Relaxed structures from a DFT study of the reaction SiH3CH3(g) → SiH2CH3* + H* (dissociative adsorption) at the two atoms of one dimer (bare Ge and bare Ge) on otherwise H-covered Si(001)-2×1

They can include metastable forms and reference structures, such as a clean host or a free molecule. Learned potentials proposed many of the starting structures, and made any amorphous part.

A slab (CGe2H52Si111), relaxed in r2SCAN+rVV10 with the first 64 atoms held:
166
Lattice="15.3748 0 0 0 15.3748 0 0 0 27.5" pbc="T T F"
H 1.922 0.789 6
H 5.766 0.789 6
H 9.609 0.789 6
H 13.453 0.789 6
H 1.922 3.055 6
H 5.766 3.055 6
H 9.609 3.055 6
H 13.453 3.055 6
H 1.922 4.633 6
H 5.766 4.633 6
H 9.609 4.633 6
H 13.453 4.633 6
H 1.922 6.899 6
H 5.766 6.899 6
H 9.609 6.899 6
H 13.453 6.899 6
H 1.922 8.476 6
H 5.766 8.476 6
H 9.609 8.476 6
H 13.453 8.476 6
H 1.922 10.742 6
H 5.766 10.742 6
H 9.609 10.742 6
H 13.453 10.742 6
H 1.922 12.32 6
H 5.766 12.32 6
H 9.609 12.32 6
H 13.453 12.32 6
H 1.922 14.586 6
H 5.766 14.586 6
H 9.609 14.586 6
H 13.453 14.586 6
Si 1.922 1.922 6.968
Si 5.766 1.922 6.968
Si 9.609 1.922 6.968
Si 13.453 1.922 6.968
Si 1.922 5.766 6.968
Si 5.766 5.766 6.968
Si 9.609 5.766 6.968
Si 13.453 5.766 6.968
Si 1.922 9.609 6.968
Si 5.766 9.609 6.968
Si 9.609 9.609 6.968
Si 13.453 9.609 6.968
Si 1.922 13.453 6.968
Si 5.766 13.453 6.968
Si 9.609 13.453 6.968
Si 13.453 13.453 6.968
Si 0 1.922 8.327
Si 3.844 1.922 8.327
Si 7.687 1.922 8.327
Si 11.531 1.922 8.327
Si 0 5.766 8.327
Si 3.844 5.766 8.327
Si 7.687 5.766 8.327
Si 11.531 5.766 8.327
Si 0 9.609 8.327
Si 3.844 9.609 8.327
Si 7.687 9.609 8.327
Si 11.531 9.609 8.327
Si 0 13.453 8.327
Si 3.844 13.453 8.327
Si 7.687 13.453 8.327
Si 11.531 13.453 8.327
Si 3.878 0 9.685
Si 7.656 0 9.684
Si 11.566 0 9.682
Si 15.344 0 9.682
Si 3.875 3.843 9.683
Si 7.656 3.844 9.685
Si 11.565 3.842 9.682
Si 15.34 3.843 9.683
Si 3.875 7.688 9.685
Si 7.659 7.688 9.685
Si 11.566 7.688 9.685
Si 15.339 7.688 9.684
Si 3.874 11.531 9.684
Si 7.655 11.53 9.686
Si 11.561 11.531 9.685
Si 15.339 11.531 9.683
Si 1.923 0.001 10.958
Si 9.611 0 10.956
Si 1.921 3.843 10.956
Si 9.612 3.841 10.958
Si 1.92 7.687 10.957
Si 9.611 7.687 10.963
Si 1.92 11.532 10.956
Si 9.607 11.528 10.964
Si 5.768 0.001 11.128
Si 13.456 0.001 11.122
Si 5.764 3.841 11.124
Si 13.452 3.846 11.124
Si 5.768 7.688 11.123
Si 13.454 7.687 11.129
Si 5.763 11.534 11.126
Si 13.45 11.529 11.124
Si 1.923 1.923 12.274
Si 9.615 1.92 12.274
Si 1.917 5.765 12.272
Si 9.652 5.764 12.277
Si 1.914 9.611 12.273
Si 9.645 9.604 12.29
Si 1.922 13.454 12.273
Si 9.615 13.454 12.272
Si 5.769 1.923 12.533
Si 13.454 1.922 12.521
Si 5.756 5.767 12.522
Si 13.433 5.762 12.527
Si 5.754 9.608 12.526
Si 13.431 9.613 12.527
Si 5.768 13.453 12.532
Si 13.453 13.455 12.52
Si 7.799 5.712 13.736
Si 0.108 1.923 13.765
Si 3.735 1.923 13.769
Si 7.803 1.919 13.77
Si 11.428 1.925 13.766
Si 0.094 5.761 13.753
Si 3.728 5.765 13.771
Si 11.431 5.834 13.807
Si 11.431 9.54 13.81
Si 0.091 9.614 13.754
Si 3.724 9.61 13.773
Si 7.789 9.66 13.759
Si 0.106 13.455 13.764
Si 3.734 13.455 13.768
Si 7.804 13.46 13.767
Si 11.429 13.452 13.764
Ge 8.707 7.68 14.754
Si 0.715 0.001 14.985
Si 3.123 0.001 14.988
Si 8.417 0.001 14.99
Si 10.825 0.001 14.983
Si 0.711 3.847 14.983
Si 3.119 3.843 14.989
Si 8.443 3.832 14.987
Si 10.852 3.864 14.969
Si 0.683 7.688 14.968
Si 3.083 7.686 14.975
Si 0.706 11.53 14.981
Si 3.114 11.536 14.986
Si 10.856 11.513 14.968
Si 8.448 11.553 14.987
Ge 11.14 7.686 15.41
H 0.181 0 16.379
H 3.659 0 16.382
H 11.359 0 16.378
H 0.177 3.847 16.378
H 3.656 3.849 16.383
H 11.362 3.837 16.373
H 7.889 3.866 16.375
H 5.866 6.558 16.38
H 0.161 7.687 16.367
H 3.567 7.682 16.387
H 5.716 9.632 16.448
H 0.174 11.53 16.377
H 3.647 11.536 16.383
H 7.904 11.542 16.379
H 11.362 11.542 16.373
H 7.88 15.373 16.383
H 8.01 7.646 16.54
Si 6.646 7.486 17.229
C 5.91 9.176 17.422
H 4.962 9.121 17.96
H 6.586 9.829 17.977
H 7.002 6.842 18.516

A slab (CGe2H52Si111), relaxed in r2SCAN+rVV10 with the first 64 atoms held:
166
Lattice="15.3748 0 0 0 15.3748 0 0 0 27.5" pbc="T T F"
H 1.922 0.789 6
H 5.766 0.789 6
H 9.609 0.789 6
H 13.453 0.789 6
H 1.922 3.055 6
H 5.766 3.055 6
H 9.609 3.055 6
H 13.453 3.055 6
H 1.922 4.633 6
H 5.766 4.633 6
H 9.609 4.633 6
H 13.453 4.633 6
H 1.922 6.899 6
H 5.766 6.899 6
H 9.609 6.899 6
H 13.453 6.899 6
H 1.922 8.476 6
H 5.766 8.476 6
H 9.609 8.476 6
H 13.453 8.476 6
H 1.922 10.742 6
H 5.766 10.742 6
H 9.609 10.742 6
H 13.453 10.742 6
H 1.922 12.32 6
H 5.766 12.32 6
H 9.609 12.32 6
H 13.453 12.32 6
H 1.922 14.586 6
H 5.766 14.586 6
H 9.609 14.586 6
H 13.453 14.586 6
Si 1.922 1.922 6.968
Si 5.766 1.922 6.968
Si 9.609 1.922 6.968
Si 13.453 1.922 6.968
Si 1.922 5.766 6.968
Si 5.766 5.766 6.968
Si 9.609 5.766 6.968
Si 13.453 5.766 6.968
Si 1.922 9.609 6.968
Si 5.766 9.609 6.968
Si 9.609 9.609 6.968
Si 13.453 9.609 6.968
Si 1.922 13.453 6.968
Si 5.766 13.453 6.968
Si 9.609 13.453 6.968
Si 13.453 13.453 6.968
Si 0 1.922 8.327
Si 3.844 1.922 8.327
Si 7.687 1.922 8.327
Si 11.531 1.922 8.327
Si 0 5.766 8.327
Si 3.844 5.766 8.327
Si 7.687 5.766 8.327
Si 11.531 5.766 8.327
Si 0 9.609 8.327
Si 3.844 9.609 8.327
Si 7.687 9.609 8.327
Si 11.531 9.609 8.327
Si 0 13.453 8.327
Si 3.844 13.453 8.327
Si 7.687 13.453 8.327
Si 11.531 13.453 8.327
Si 3.877 0 9.685
Si 7.656 0 9.684
Si 11.566 0 9.682
Si 15.343 0 9.683
Si 3.873 3.843 9.682
Si 7.656 3.844 9.684
Si 11.565 3.844 9.685
Si 15.338 3.844 9.685
Si 3.874 7.687 9.684
Si 7.66 7.687 9.685
Si 11.567 7.687 9.687
Si 15.338 7.687 9.685
Si 3.873 11.532 9.682
Si 7.656 11.531 9.684
Si 11.566 11.531 9.684
Si 15.339 11.531 9.685
Si 1.922 -0.001 10.958
Si 9.612 0 10.956
Si 1.919 3.843 10.957
Si 9.61 3.845 10.96
Si 1.919 7.687 10.957
Si 9.611 7.688 10.964
Si 1.92 11.531 10.958
Si 9.611 11.531 10.959
Si 5.767 -0.001 11.126
Si 13.455 0 11.124
Si 5.763 3.837 11.119
Si 13.451 3.849 11.13
Si 5.768 7.687 11.12
Si 13.454 7.687 11.134
Si 5.763 11.536 11.119
Si 13.452 11.526 11.13
Si 1.921 1.922 12.273
Si 9.616 1.92 12.272
Si 1.916 5.765 12.273
Si 9.645 5.767 12.285
Si 1.917 9.609 12.274
Si 9.647 9.609 12.283
Si 1.922 13.452 12.274
Si 9.615 13.454 12.272
Si 5.766 1.921 12.528
Si 13.453 1.922 12.524
Si 5.751 5.762 12.514
Si 13.434 5.766 12.539
Si 5.753 9.611 12.515
Si 13.435 9.608 12.539
Si 5.767 13.452 12.529
Si 13.453 13.453 12.523
Si 7.783 5.705 13.74
Si 7.787 9.67 13.737
Si 0.108 1.922 13.766
Si 3.734 1.921 13.767
Si 7.802 1.914 13.763
Si 11.427 1.923 13.768
Si 0.101 5.767 13.764
Si 3.729 5.764 13.766
Si 11.424 5.834 13.814
Si 11.425 9.543 13.814
Si 0.102 9.608 13.764
Si 3.731 9.61 13.768
Si 0.108 13.452 13.766
Si 3.735 13.452 13.767
Si 7.802 13.457 13.765
Si 11.427 13.45 13.767
Ge 8.667 7.688 14.745
Si 0.717 -0.001 14.985
Si 3.125 0 14.986
Si 8.414 -0.001 14.987
Si 10.822 -0.001 14.984
Si 0.714 3.846 14.984
Si 3.122 3.842 14.985
Si 8.436 3.823 14.983
Si 10.845 3.862 14.972
Si 0.714 7.687 14.985
Si 3.123 7.687 14.985
Si 0.715 11.528 14.985
Si 3.123 11.532 14.987
Si 8.438 11.549 14.988
Si 10.846 11.514 14.974
Ge 11.106 7.689 15.407
H 0.184 0 16.38
H 3.661 0 16.381
H 7.874 0 16.379
H 0.183 3.843 16.38
H 3.66 3.845 16.379
H 7.876 3.838 16.369
H 11.349 3.837 16.38
H 0.185 7.687 16.382
H 3.664 7.685 16.378
H 7.602 7.67 16.374
H 0.182 11.53 16.38
H 3.661 11.528 16.381
H 7.878 11.526 16.373
H 11.354 11.542 16.379
H 11.354 15.373 16.38
Si 8.022 7.881 17.839
H 9.78 6.159 17.869
H 8.853 9.105 17.853
H 8.22 5.488 18.383
C 8.877 6.355 18.45
H 6.724 8.129 18.514
H 9.167 6.486 19.494

A slab (CGe2H52Si111), relaxed in r2SCAN+rVV10 with the first 64 atoms held:
166
Lattice="15.3748 0 0 0 15.3748 0 0 0 27.5" pbc="T T F"
H 1.922 0.789 6
H 5.766 0.789 6
H 9.609 0.789 6
H 13.453 0.789 6
H 1.922 3.055 6
H 5.766 3.055 6
H 9.609 3.055 6
H 13.453 3.055 6
H 1.922 4.633 6
H 5.766 4.633 6
H 9.609 4.633 6
H 13.453 4.633 6
H 1.922 6.899 6
H 5.766 6.899 6
H 9.609 6.899 6
H 13.453 6.899 6
H 1.922 8.476 6
H 5.766 8.476 6
H 9.609 8.476 6
H 13.453 8.476 6
H 1.922 10.742 6
H 5.766 10.742 6
H 9.609 10.742 6
H 13.453 10.742 6
H 1.922 12.32 6
H 5.766 12.32 6
H 9.609 12.32 6
H 13.453 12.32 6
H 1.922 14.586 6
H 5.766 14.586 6
H 9.609 14.586 6
H 13.453 14.586 6
Si 1.922 1.922 6.968
Si 5.766 1.922 6.968
Si 9.609 1.922 6.968
Si 13.453 1.922 6.968
Si 1.922 5.766 6.968
Si 5.766 5.766 6.968
Si 9.609 5.766 6.968
Si 13.453 5.766 6.968
Si 1.922 9.609 6.968
Si 5.766 9.609 6.968
Si 9.609 9.609 6.968
Si 13.453 9.609 6.968
Si 1.922 13.453 6.968
Si 5.766 13.453 6.968
Si 9.609 13.453 6.968
Si 13.453 13.453 6.968
Si 0 1.922 8.327
Si 3.844 1.922 8.327
Si 7.687 1.922 8.327
Si 11.531 1.922 8.327
Si 0 5.766 8.327
Si 3.844 5.766 8.327
Si 7.687 5.766 8.327
Si 11.531 5.766 8.327
Si 0 9.609 8.327
Si 3.844 9.609 8.327
Si 7.687 9.609 8.327
Si 11.531 9.609 8.327
Si 0 13.453 8.327
Si 3.844 13.453 8.327
Si 7.687 13.453 8.327
Si 11.531 13.453 8.327
Si 3.877 0 9.684
Si 7.656 0 9.683
Si 11.568 0 9.682
Si 15.343 0 9.683
Si 3.872 3.842 9.682
Si 7.656 3.844 9.684
Si 11.566 3.843 9.684
Si 15.338 3.844 9.685
Si 3.874 7.688 9.684
Si 7.66 7.688 9.684
Si 11.567 7.688 9.687
Si 15.337 7.688 9.685
Si 3.873 11.532 9.682
Si 7.657 11.53 9.685
Si 11.565 11.53 9.685
Si 15.338 11.53 9.686
Si 1.922 0 10.958
Si 9.613 0.002 10.953
Si 1.919 3.844 10.957
Si 9.612 3.843 10.958
Si 1.919 7.688 10.958
Si 9.611 7.689 10.963
Si 1.92 11.53 10.958
Si 9.61 11.529 10.962
Si 5.766 0.001 11.125
Si 13.456 0 11.124
Si 5.762 3.837 11.118
Si 13.451 3.85 11.131
Si 5.767 7.688 11.119
Si 13.453 7.688 11.135
Si 5.763 11.536 11.12
Si 13.451 11.524 11.132
Si 1.922 1.922 12.274
Si 9.615 1.921 12.272
Si 1.917 5.766 12.274
Si 9.651 5.766 12.279
Si 1.917 9.609 12.275
Si 9.646 9.607 12.289
Si 1.922 13.452 12.274
Si 9.618 13.456 12.267
Si 5.767 1.922 12.529
Si 13.454 1.922 12.523
Si 5.751 5.763 12.511
Si 13.433 5.767 12.541
Si 5.753 9.611 12.517
Si 13.433 9.607 12.542
Si 5.765 13.454 12.525
Si 13.455 13.453 12.523
Si 7.787 5.704 13.726
Si 7.784 9.663 13.746
Si 0.108 1.922 13.766
Si 3.735 1.921 13.767
Si 7.802 1.918 13.766
Si 11.426 1.925 13.766
Si 0.101 5.766 13.765
Si 3.73 5.763 13.766
Si 11.423 5.837 13.818
Si 11.423 9.537 13.821
Si 0.102 9.607 13.766
Si 3.731 9.61 13.77
Si 0.109 13.452 13.767
Si 3.735 13.453 13.767
Si 7.802 13.465 13.754
Si 11.427 13.453 13.765
Ge 8.671 7.677 14.749
Si 0.717 0 14.985
Si 3.126 0 14.986
Si 8.414 0 14.985
Si 10.822 0.001 14.983
Si 0.715 3.846 14.985
Si 3.123 3.842 14.986
Si 8.436 3.83 14.984
Si 10.845 3.862 14.971
Si 0.714 7.686 14.986
Si 3.123 7.686 14.985
Si 0.715 11.528 14.985
Si 3.124 11.532 14.987
Si 10.844 11.515 14.969
Si 8.435 11.559 14.974
Ge 11.104 7.684 15.425
H 0.184 0 16.38
H 3.662 0 16.38
H 11.353 0 16.379
H 0.183 3.843 16.38
H 3.661 3.846 16.38
H 11.352 3.831 16.376
H 7.879 3.862 16.37
H 7.635 7.467 16.381
H 0.186 7.686 16.383
H 3.664 7.683 16.379
H 0.184 11.531 16.381
H 3.661 11.531 16.382
H 11.342 11.544 16.379
H 7.878 11.564 16.361
H 7.873 15.368 16.377
H 6.194 9.327 16.871
Si 7.135 8.381 17.511
H 9.168 9.775 17.614
C 8.596 9.177 18.325
H 6.408 7.442 18.399
H 9.262 8.42 18.741
H 8.267 9.832 19.134
